Relaxed structures: Im-3m Li(110) on I4/mmm HfH2(101)

8 cells of Li(110) on 7 of HfH2(101), with [1-11] along [1-3-1]; the film is strained by +0.4% and −2.8% in the plane and +0.4% along its normal. The learned potential PET-MAD placed the film on the substrate, for up to three pairs of terminations. DFT then relaxed up to 6 Å on each side of the interface, with the rest of the substrate held and the rest of the film rigid, and the same atoms of each slab alone.

The interface (H56Hf28Li40), relaxed in r2SCAN+rVV10:
124
Lattice="0.402 5.8513 0 -11.191 2.9256 0 0 0 34.56" pbc="T T F"
H -2.265 1.416 6.679
H -10.201 4.341 6.679
H -6.947 4.341 6.679
H -3.692 4.341 6.679
H -0.437 4.341 6.679
H -8.373 7.267 6.679
H -5.118 7.267 6.679
Hf -7.12 2.41 7.49
Hf -3.865 2.41 7.49
Hf -0.61 2.41 7.49
Hf -8.547 5.336 7.49
Hf -5.292 5.336 7.49
Hf -2.037 5.336 7.49
Hf -9.973 8.262 7.49
H -0.83 0.511 8.176
H -8.766 3.437 8.176
H -5.511 3.437 8.176
H -2.256 3.437 8.176
H -10.193 6.362 8.176
H -6.938 6.362 8.176
H -3.683 6.362 8.176
H -7.351 2.556 9.506
H -4.096 2.556 9.506
H -0.842 2.556 9.506
H -8.778 5.482 9.506
H -5.523 5.482 9.506
H -2.268 5.482 9.506
H -10.204 8.407 9.506
Hf -1.044 0.648 10.243
Hf -8.98 3.574 10.243
Hf -5.726 3.574 10.243
Hf -2.471 3.574 10.243
Hf -10.407 6.5 10.243
Hf -7.152 6.5 10.243
Hf -3.897 6.5 10.243
H -5.922 1.664 10.912
H -2.667 1.664 10.912
H -10.603 4.59 10.912
H -7.348 4.59 10.912
H -4.093 4.59 10.912
H -0.839 4.59 10.912
H -8.775 7.516 10.912
H -1.249 0.799 12.269
H -9.194 3.71 12.27
H -5.936 3.718 12.265
H -2.671 3.727 12.265
H -10.616 6.642 12.272
H -7.365 6.639 12.266
H -4.102 6.648 12.263
Hf -6.147 1.816 12.928
Hf -2.887 1.829 12.928
Hf -10.822 4.745 12.946
Hf -7.577 4.738 12.934
Hf -4.314 4.745 12.927
Hf -1.053 4.752 12.938
Hf -9.001 7.663 12.945
H -7.764 2.823 13.649
H -4.506 2.831 13.642
H -5.936 5.748 13.638
H -2.672 5.765 13.637
H -1.247 2.84 13.652
H -9.192 5.751 13.672
H -10.612 8.687 13.671
H -6.272 1.891 14.968
H -3.01 1.932 14.964
H -7.727 4.82 14.982
H -4.447 4.833 14.965
H -10.971 4.861 14.987
H -1.183 4.877 14.982
H -9.149 7.763 14.999
Hf -6.081 5.825 15.644
Hf -2.823 5.877 15.647
Hf -7.888 2.901 15.66
Hf -4.638 2.918 15.658
Hf -11.158 2.978 15.699
Hf -1.399 2.98 15.678
Hf -9.35 5.857 15.697
H -6.238 3.901 16.349
H -4.434 6.843 16.341
H -1.592 1.046 16.395
H -9.477 3.912 16.416
H -3.008 3.958 16.36
H -7.67 6.822 16.364
H 0.245 3.958 16.464
Li -2.38 1.469 18.169
Li -6.28 3.941 18.222
Li -3.3 4.215 18.212
Li -7.836 6.593 18.215
Li -4.818 6.982 18.169
Li -9.212 3.401 18.302
Li -0.479 4.832 18.299
Li -10.995 5.225 18.292
Li -4.533 2.569 20.625
Li -1.679 3.132 20.647
Li -4.815 5.445 20.642
Li -9.952 6.901 20.612
Li -7.423 2.002 20.673
Li -7.718 4.851 20.666
Li -1.905 6.005 20.7
Li -10.616 3.881 20.801
Li -3.469 1.398 23.107
Li -0.571 2.13 23.107
Li -9.065 2.861 23.107
Li -6.166 3.592 23.107
Li -3.268 4.324 23.107
Li -0.37 5.055 23.107
Li -8.863 5.787 23.107
Li -5.965 6.518 23.107
Li -4.819 2.495 25.527
Li -1.921 3.227 25.527
Li -10.415 3.958 25.527
Li -7.517 4.69 25.527
Li -4.618 5.421 25.527
Li -1.72 6.152 25.527
Li -10.214 6.884 25.527
Li -7.316 7.615 25.527
Li -3.472 1.406 27.892
Li -0.574 2.137 27.892
Li -9.067 2.869 27.892
Li -6.169 3.6 27.892
Li -3.271 4.332 27.892
Li -0.372 5.063 27.892
Li -8.866 5.794 27.892
Li -5.968 6.526 27.892

The strained slab of Im-3m Li(110) alone (Li40), relaxed in r2SCAN+rVV10:
40
Lattice="0.402 5.8513 0 -11.191 2.9256 0 0 0 23.04" pbc="T T F"
Li -3.474 1.384 6.738
Li -0.576 2.115 6.738
Li -9.07 2.847 6.738
Li -6.172 3.578 6.738
Li -3.273 4.31 6.738
Li -0.375 5.041 6.738
Li -8.869 5.772 6.738
Li -5.971 6.504 6.738
Li -4.82 2.475 9.101
Li -1.922 3.207 9.101
Li -10.416 3.938 9.101
Li -7.518 4.67 9.101
Li -4.62 5.401 9.101
Li -1.721 6.132 9.101
Li -10.215 6.864 9.101
Li -7.317 7.595 9.101
Li -3.471 1.375 11.517
Li -0.573 2.107 11.517
Li -9.067 2.838 11.517
Li -6.169 3.57 11.517
Li -3.27 4.301 11.517
Li -0.372 5.033 11.517
Li -8.866 5.764 11.517
Li -5.968 6.495 11.517
Li -4.822 2.473 13.937
Li -1.923 3.204 13.937
Li -10.417 3.936 13.937
Li -7.519 4.667 13.937
Li -4.621 5.398 13.937
Li -1.722 6.13 13.937
Li -10.216 6.861 13.937
Li -7.318 7.593 13.937
Li -3.474 1.383 16.302
Li -0.576 2.115 16.302
Li -9.07 2.846 16.302
Li -6.171 3.577 16.302
Li -3.273 4.309 16.302
Li -0.375 5.04 16.302
Li -8.869 5.772 16.302
Li -5.97 6.503 16.302
